Relaxed structures: Im-3m Ta(111) on P-421m BaTe3(101)

4 cells of Ta(111) on 1 of BaTe3(101), with [1-21] along [010]; the film is strained by −1.2% and −2.1% in the plane and +1.8% along its normal. The learned potential PET-MAD placed the film on the substrate, for up to three pairs of terminations. DFT then relaxed up to 6 Å on each side of the interface, with the rest of the substrate held and the rest of the film rigid, and the same atoms of each slab alone.

The interface (Ba12Ta52Te36), relaxed in r2SCAN+rVV10:
100
Lattice="7.9709 0 0 0 9.1174 0 0 0 50.4" pbc="T T F"
Te 5.621 1.037 7.49
Ba 4.074 7.283 8.669
Te 2.45 4.04 9.026
Te 0.132 6.874 8.967
Te 6.355 4.738 9.454
Te 4.152 1.899 9.685
Ba 7.95 1.724 10.217
Te 1.678 7.636 11.167
Te 5.687 8.207 11.546
Ba 3.984 5.025 12.231
Te 0.013 4.834 12.699
Te 2.385 1.945 13.014
Te 6.37 2.645 13.367
Te 3.985 8.857 13.688
Ba 0 8.596 14.158
Te 1.601 5.444 14.921
Te 5.586 6.114 15.33
Ba 3.985 2.963 16.093
Te 0 2.702 16.563
Te 2.385 8.913 16.884
Te 6.37 0.496 17.237
Te 3.985 6.708 17.558
Ba 0 6.447 18.028
Te 1.601 3.295 18.791
Te 5.586 3.965 19.2
Ba 3.985 0.814 19.963
Te 0 0.553 20.432
Te 2.385 6.764 20.754
Te 6.37 7.465 21.107
Te 3.985 4.559 21.428
Ba 0 4.298 21.898
Te 1.601 1.146 22.661
Te 5.586 1.816 23.069
Ba 3.985 7.782 23.832
Te 0 7.521 24.302
Te 2.385 4.615 24.623
Te 6.414 5.342 25.062
Te 3.947 2.373 25.257
Ba 7.656 1.856 25.881
Te 1.901 8.235 26.369
Te 5.086 8.831 27.202
Ba 3.85 5.46 27.562
Ba 7.548 6.872 28.288
Te 6.626 3.739 28.678
Te 0.966 0.532 29.87
Te 5.33 1.411 30.727
Te 1.593 4.464 30.744
Te 4.892 6.611 30.749
Ta 2.135 7.505 31.311
Ta 6.588 4.061 31.558
Ta 2.718 1.767 31.757
Ta 6.987 8.473 31.751
Ta 0.047 1.808 32.468
Ta 4.008 4.227 32.537
Ta 0.173 6.268 32.703
Ta 4.125 8.685 32.68
Ta 5.444 1.887 33.577
Ta 1.386 4.009 33.591
Ta 5.416 6.382 33.567
Ta 1.409 8.72 33.631
Ta 2.774 1.861 34.525
Ta 6.717 4.131 34.47
Ta 2.742 6.417 34.485
Ta 6.727 8.662 34.529
Ta 0.064 1.841 35.479
Ta 4.074 4.141 35.451
Ta 0.114 6.383 35.528
Ta 4.092 8.676 35.513
Ta 5.407 1.867 36.473
Ta 1.435 4.113 36.484
Ta 5.4 6.391 36.486
Ta 1.446 8.669 36.509
Ta 2.781 1.84 37.432
Ta 6.766 4.12 37.432
Ta 2.781 6.399 37.432
Ta 6.766 8.678 37.432
Ta 0.127 1.841 38.395
Ta 4.112 4.12 38.395
Ta 0.127 6.399 38.395
Ta 4.112 8.679 38.395
Ta 5.442 1.841 39.378
Ta 1.456 4.12 39.378
Ta 5.442 6.399 39.378
Ta 1.456 8.679 39.378
Ta 2.787 1.843 40.293
Ta 6.772 4.122 40.293
Ta 2.787 6.401 40.293
Ta 6.772 8.681 40.293
Ta 0.131 1.841 41.408
Ta 4.116 4.12 41.408
Ta 0.131 6.4 41.408
Ta 4.116 8.679 41.408
Ta 5.449 1.84 42.172
Ta 1.464 4.12 42.172
Ta 5.449 6.399 42.172
Ta 1.464 8.678 42.172
Ta 2.8 1.844 42.948
Ta 6.785 4.124 42.948
Ta 2.8 6.403 42.948
Ta 6.785 8.682 42.948

The strained slab of Im-3m Ta(111) alone (Ta52), relaxed in r2SCAN+rVV10:
52
Lattice="7.9709 0 0 0 9.1174 0 0 0 25.6" pbc="T T F"
Ta 2.697 1.822 7.306
Ta 6.682 4.101 7.306
Ta 2.697 6.381 7.306
Ta 6.682 8.66 7.306
Ta 0.043 1.822 8.046
Ta 4.028 4.102 8.046
Ta 0.043 6.381 8.046
Ta 4.028 8.66 8.046
Ta 5.353 1.822 8.838
Ta 1.368 4.102 8.838
Ta 5.353 6.381 8.838
Ta 1.368 8.66 8.838
Ta 2.702 1.822 9.95
Ta 6.687 4.102 9.95
Ta 2.702 6.381 9.95
Ta 6.687 8.66 9.95
Ta 0.051 1.822 10.858
Ta 4.037 4.102 10.858
Ta 0.051 6.381 10.858
Ta 4.037 8.661 10.858
Ta 5.374 1.822 11.809
Ta 1.388 4.102 11.809
Ta 5.374 6.381 11.809
Ta 1.388 8.66 11.809
Ta 2.745 1.822 12.796
Ta 6.73 4.102 12.796
Ta 2.745 6.381 12.796
Ta 6.73 8.66 12.796
Ta 0.09 1.823 13.76
Ta 4.076 4.102 13.76
Ta 0.09 6.381 13.76
Ta 4.076 8.661 13.76
Ta 5.406 1.823 14.743
Ta 1.421 4.102 14.743
Ta 5.406 6.381 14.743
Ta 1.421 8.661 14.743
Ta 2.751 1.825 15.658
Ta 6.736 4.104 15.658
Ta 2.751 6.383 15.658
Ta 6.736 8.663 15.658
Ta 0.095 1.823 16.772
Ta 4.08 4.103 16.772
Ta 0.095 6.382 16.772
Ta 4.08 8.661 16.772
Ta 5.413 1.822 17.537
Ta 1.428 4.102 17.537
Ta 5.413 6.381 17.537
Ta 1.428 8.66 17.537
Ta 2.764 1.826 18.312
Ta 6.749 4.106 18.312
Ta 2.764 6.385 18.312
Ta 6.749 8.664 18.312
